Relaxed point defects in KZr2N3 (I4/mmm)

Each is one defect in a periodic cell, named by the atoms that it adds and removes. Nearby atoms may have rearranged, and its site needn't be the most stable one. Unless it was free, the lattice is the bulk crystal's, which may come from another functional.

One N vacancy (K9N26Zr18, charge +3), loosely relaxed in r2SCAN:
53
Lattice="-6.1978 -6.1978 -5.5395 -6.1978 6.1978 -5.5395 6.1978 -6.1978 -5.5395" pbc="T T T"
N -4.26 -6.065 -13.853
Zr -3.94 -4.129 -13.006
K -2.072 -6.205 -11.082
K -10.324 -2.061 -11.082
K -6.197 -2.066 -11.07
K -2.072 -2.061 -11.084
N -4.084 -4.132 -11.027
Zr -0.003 -8.071 -9.16
Zr 0.004 -0.194 -9.16
Zr 0 -4.132 -9.096
Zr -8.253 -0.001 -9.097
Zr -4.139 0.003 -9.09
Zr -4.114 -4.133 -9.038
N 0.002 -6.182 -8.386
N -0.003 -2.082 -8.386
N -6.197 0.012 -8.383
N -1.937 -8.399 -8.313
N 1.933 -8.393 -8.314
N -4.088 -6.243 -8.312
N -6.197 -4.134 -8.315
N -8.307 -2.023 -8.313
N -4.088 -2.023 -8.316
N -1.932 0.128 -8.315
N -2.051 -4.134 -8.241
N 2.052 -4.133 -8.242
N -8.248 2.064 -8.24
N -4.147 2.069 -8.24
Zr -6.198 -2.05 -7.588
Zr -2.064 -6.192 -7.536
Zr 2.066 -6.189 -7.529
Zr -2.067 -2.077 -7.53
Zr 2.063 -2.074 -7.536
Zr -6.198 2.064 -7.531
Zr -2.258 2.06 -7.466
K -4.131 -4.133 -5.559
K 4.131 -4.133 -5.558
N -6.198 -2.018 -5.599
N -2.061 -6.196 -5.546
N 2.062 -6.194 -5.54
K 0 -4.131 -5.543
N -2.063 -2.071 -5.541
N 2.062 -2.07 -5.548
K -4.125 -0.006 -5.544
K 0 -0.002 -5.53
N -6.199 2.067 -5.544
N -2.114 2.065 -5.487
Zr -2.057 -2.068 -3.552
Zr 2.055 -2.065 -3.559
Zr -2.083 2.066 -3.498
N 0.001 -2.08 -2.844
N -2.109 -0.044 -2.773
Zr 0 -0.018 -2.048
N 0 -0.048 -0.059

One N vacancy (K9N26Zr18, charge +1), loosely relaxed in r2SCAN:
53
Lattice="-6.1978 -6.1978 -5.5395 -6.1978 6.1978 -5.5395 6.1978 -6.1978 -5.5395" pbc="T T T"
N -4.161 -6.198 -13.886
N -6.197 -4.161 -13.886
Zr -4.133 -4.135 -13.093
K -2.062 -6.198 -11.079
N -4.136 -4.136 -11.079
N 0 -4.142 -11.078
K -6.198 -2.063 -11.079
K -2.115 -2.116 -11.08
N -8.253 0 -11.078
Zr 0 -8.263 -9.071
Zr -4.134 -4.134 -9.064
Zr 0 -4.133 -9.07
Zr -8.262 -0.001 -9.07
Zr -4.132 0 -9.07
Zr 0 0 -9.063
N -2.068 -8.267 -8.309
N 2.069 -8.267 -8.309
N -4.16 -6.198 -8.272
N 0 -6.198 -8.308
N -6.198 -4.162 -8.272
N -2.068 -4.13 -8.309
N 2.069 -4.13 -8.308
N -8.266 -2.069 -8.309
N -4.129 -2.068 -8.309
N 0 -2.037 -8.345
N -6.197 -0.001 -8.309
N -2.036 -0.001 -8.346
N -8.266 2.068 -8.308
N -4.13 2.068 -8.308
Zr -2.064 -2.065 -7.553
Zr 2.064 -2.065 -7.554
Zr -2.064 2.063 -7.554
Zr -2.065 -6.198 -7.547
Zr 2.065 -6.198 -7.547
Zr -6.197 -2.066 -7.547
Zr -6.198 2.063 -7.546
N 2.056 -6.198 -5.539
K -4.082 -4.083 -5.537
K 0 -4.136 -5.539
K 4.083 -4.083 -5.538
N -6.198 -2.056 -5.54
N -2.062 -2.062 -5.538
N 2.062 -2.062 -5.539
K -4.135 0 -5.539
K 0.001 -0.001 -5.539
N -2.062 2.061 -5.54
K -4.082 4.082 -5.539
Zr -2.064 -2.064 -3.523
Zr 2.065 -2.064 -3.524
Zr -2.064 2.064 -3.525
N 0 -2.039 -2.732
N -2.036 0 -2.731
Zr 0.001 -0.001 -2.017

One N vacancy (K9N26Zr18, charge +2, atomic moments summing to 0.4 μB), loosely relaxed in r2SCAN:
53
Lattice="-6.1978 -6.1978 -5.5395 -6.1978 6.1978 -5.5395 6.1978 -6.1978 -5.5395" pbc="T T T"
N -4.171 -6.2 -13.885
N -6.2 -4.174 -13.881
Zr -4.129 -4.13 -13.091
N -4.13 -8.265 -11.081
K -2.057 -6.199 -11.081
N -4.131 -4.134 -11.081
K -10.254 -2.14 -11.081
K -6.199 -2.061 -11.081
K -2.145 -2.141 -11.082
Zr -0.001 -8.265 -9.071
Zr -4.128 -4.129 -9.072
Zr -0.001 -4.132 -9.071
Zr -8.263 -0.001 -9.072
Zr -4.135 -0.001 -9.071
Zr -0.002 -0.002 -9.016
N -2.069 -8.269 -8.311
N 2.066 -8.268 -8.31
N -4.172 -6.199 -8.278
N -0.001 -6.199 -8.314
N -6.199 -4.174 -8.283
N -2.069 -4.131 -8.311
N 2.067 -4.13 -8.311
N -8.267 -2.069 -8.313
N -4.132 -2.07 -8.313
N -0.002 -2.027 -8.337
N -6.199 -0.001 -8.308
N -2.03 -0.002 -8.344
N -8.268 2.068 -8.311
N -4.132 2.069 -8.311
Zr -2.065 -6.199 -7.551
Zr 2.062 -6.199 -7.55
Zr -6.199 -2.067 -7.551
Zr -2.073 -2.072 -7.55
Zr 2.07 -2.071 -7.551
Zr -6.199 2.065 -7.55
Zr -2.072 2.068 -7.551
N -2.088 -6.198 -5.542
N 2.086 -6.198 -5.541
K -4.058 -4.06 -5.54
K -0.001 -4.138 -5.541
K 4.055 -4.06 -5.541
N -6.199 -2.094 -5.542
N -2.071 -2.067 -5.541
K -4.143 0 -5.541
K -0.002 -0.002 -5.541
N -6.199 2.094 -5.541
N -2.069 2.065 -5.542
Zr -2.072 -2.07 -3.531
Zr 2.07 -2.07 -3.532
Zr -2.072 2.069 -3.532
N -0.001 -2.027 -2.745
N -2.03 -0.001 -2.739
Zr -0.001 -0.001 -2.067
